Relaxed point defects in Li12Zr26N39 (P-3)

Each is one defect in a periodic cell, named by the atoms that it adds and removes. Nearby atoms may have rearranged, and its site needn't be the most stable one. Unless it was free, the lattice is the bulk crystal's, which may come from another functional.

One interstitial H atom (HLi12N39Zr26), relaxed in r2SCAN with the lattice free:
78
Lattice="0.0308 0.0084 7.7649 5.895 10.1917 7.7992 -11.7097 0.0155 7.7183" pbc="T T T"
Li -3.116 0.78 3.86
N -4.934 0.286 5.324
N -2.664 2.628 5.316
N 0.518 1.89 5.355
Zr -1.299 1.307 6.259
Zr -4.468 2.104 6.301
Zr 0.943 3.689 6.325
Zr 3.199 6.037 6.331
N -3.14 0.806 7.741
N -6.3 1.586 7.749
N -4.028 3.941 7.733
N -0.855 3.156 7.751
N 1.394 5.511 7.77
N 3.636 7.844 7.77
Zr -8.06 1.077 9.137
Zr 0.43 1.886 9.149
Zr -4.916 0.281 9.18
Zr -2.691 2.637 9.16
Zr -5.838 3.419 9.172
Zr -0.424 4.999 9.196
Zr -3.578 5.756 9.182
Zr 1.847 7.332 9.207
Zr 4.118 9.684 9.228
N -1.336 1.361 10.111
N -7.65 2.894 10.142
N -5.393 5.237 10.147
N -9.881 0.552 10.183
N -4.489 2.112 10.156
N 0.924 3.669 10.172
N -2.231 4.464 10.165
N 3.185 6.015 10.187
N 0.03 6.812 10.187
N 2.301 9.161 10.2
H -10.397 0.404 11.058
Li -6.267 1.586 11.622
Li -9.379 2.494 11.622
Li -0.828 3.132 11.618
Li -4.005 3.927 11.619
Li -7.174 4.753 11.602
Li 1.399 5.537 11.649
Li -1.756 6.268 11.64
Li -4.917 7.109 11.605
Li 3.664 7.889 11.655
Li 0.517 8.635 11.665
N -8.045 1.082 13.064
N -5.793 3.424 13.083
N -8.951 4.214 13.063
N -0.38 5.001 13.103
N -3.532 5.769 13.091
N -6.698 6.568 13.065
N 1.869 7.339 13.115
N -1.28 8.134 13.105
N -4.403 8.891 13.11
N 4.087 9.678 13.152
Zr -9.87 0.556 14.019
Zr -6.253 8.411 14.01
Zr -7.604 2.912 14.051
Zr -2.185 4.463 14.073
Zr -5.348 5.253 14.054
Zr 0.065 6.821 14.096
Zr -3.09 7.594 14.081
Zr 2.314 9.166 14.126
Zr -0.841 9.957 14.095
N -11.666 0.038 15.455
N -9.411 2.375 15.498
N -7.157 4.731 15.482
N -1.731 6.291 15.527
N -4.89 7.087 15.502
N 0.506 8.644 15.546
N -2.648 9.445 15.538
Zr -8.977 4.208 16.914
Zr -6.723 6.544 16.909
Zr -4.478 8.847 16.905
Zr -1.289 8.13 16.96
N -3.113 7.601 17.927
N -6.256 8.347 17.862
N -0.846 9.956 17.948
Li -2.529 9.371 19.429
